Relaxed point defects in BaSr11Fe8O24 (Cm)

Each is one defect in a periodic cell, named by the atoms that it adds and removes. Nearby atoms may have rearranged, and its site needn't be the most stable one. Unless it was free, the lattice is the bulk crystal's, which may come from another functional.

One interstitial O atom (BaFe8O25Sr11, net moment 1 μB), relaxed in r2SCAN+U with the lattice free:
45
Lattice="2.7569 0.0062 -10.0924 -2.7729 -5.523 -10.0938 -2.7478 5.5104 -10.0937" pbc="T T T"
Ba -2.749 -0.004 -26.556
O -2.758 -0.003 -23.954
O -1.387 -1.369 -22.071
Fe -2.756 -0.003 -22.1
O -1.296 1.455 -22.035
O -2.758 -0.004 -20.302
Sr -2.759 -2.676 -20.191
Sr -5.428 -0.01 -20.182
Sr -0.081 0.004 -20.197
Sr -2.745 2.67 -20.192
O -1.386 -4.118 -18.5
O -1.367 4.122 -18.52
O -4.164 -1.441 -18.389
O -1.331 -1.418 -18.406
O -4.162 1.431 -18.398
O -1.329 1.416 -18.401
Fe -2.739 -0.002 -18.236
Fe 0.003 -2.737 -18.103
Fe 0.015 2.743 -18.108
Sr -2.758 -2.742 -16.562
Sr -2.746 2.734 -16.56
Sr -0.019 0.003 -16.518
O -2.701 0.001 -16.266
O 0.011 -2.691 -16.2
O 0.016 2.697 -16.204
O -2.756 -2.763 -14.106
O -2.743 2.758 -14.093
O 0.005 0.003 -14.011
Sr -2.74 0.003 -13.763
Sr 0.006 -2.74 -13.732
Sr 0.007 2.747 -13.734
Fe -2.759 -2.761 -12.223
Fe -2.746 2.755 -12.198
Fe 0.004 0.003 -12.123
O -1.376 -4.148 -11.973
O -1.442 4.063 -11.935
O -1.389 -1.394 -11.783
O 1.396 -1.385 -11.784
O -1.383 1.393 -11.79
O 1.403 1.398 -11.776
O -1.378 1.381 -8.458
O -1.386 -1.384 -8.439
Fe -0.014 0.002 -8.065
O -0.064 0 -6.164
Sr -0.008 -0.002 -3.656
